Relaxed surfaces of Hf (Fm-3m)

Miller indices refer to the conventional cell with roughly a = 4.5 Å. A slab's termination, or an adsorbate's site, needn't be the most stable one. Unless it was free, the lattice is the bulk crystal's, which may come from another functional.

A (111) slab (Hf4), relaxed in RPBE:
4
Lattice="3.2014 0 0 -1.6007 2.7725 0 0 0 22.8419" pbc="T T F"
Hf 0 0 7.633
Hf 0 1.848 10.053
Hf 1.601 0.924 12.789
Hf 0 0 15.208

A (111) slab with S added as an adsorbate (Hf16S), relaxed in RPBE with the first 8 atoms held:
17
Lattice="6.4029 0 0 -3.2014 5.545 0 0 0 22.8419" pbc="T T F"
Hf 0 0 6.383
Hf 3.201 0 6.383
Hf -1.601 2.773 6.383
Hf 1.601 2.773 6.383
Hf 0 1.848 8.803
Hf 3.201 1.848 8.803
Hf -1.601 4.621 8.803
Hf 1.601 4.621 8.803
Hf 3.201 3.697 11.505
Hf 1.582 0.935 11.552
Hf 4.821 0.935 11.552
Hf 0 3.675 11.552
Hf 3.201 0 13.908
Hf 1.652 2.802 14.016
Hf 4.751 2.802 14.016
Hf 3.201 5.485 14.016
S 0 1.848 15.715

A (111) slab with S added as an adsorbate (Hf16S), relaxed in RPBE with the first 8 atoms held:
17
Lattice="6.4029 0 0 -3.2014 5.545 0 0 0 22.8419" pbc="T T F"
Hf 0 0 6.383
Hf 3.201 0 6.383
Hf -1.601 2.773 6.383
Hf 1.601 2.773 6.383
Hf 0 1.848 8.803
Hf 3.201 1.848 8.803
Hf -1.601 4.621 8.803
Hf 1.601 4.621 8.803
Hf 1.642 0.948 11.511
Hf 4.761 0.948 11.511
Hf 3.201 3.649 11.511
Hf 0 3.697 11.603
Hf 0 0 13.808
Hf 3.201 0.027 14.081
Hf 1.625 2.759 14.081
Hf 4.778 2.759 14.081
S 0 3.697 15.833
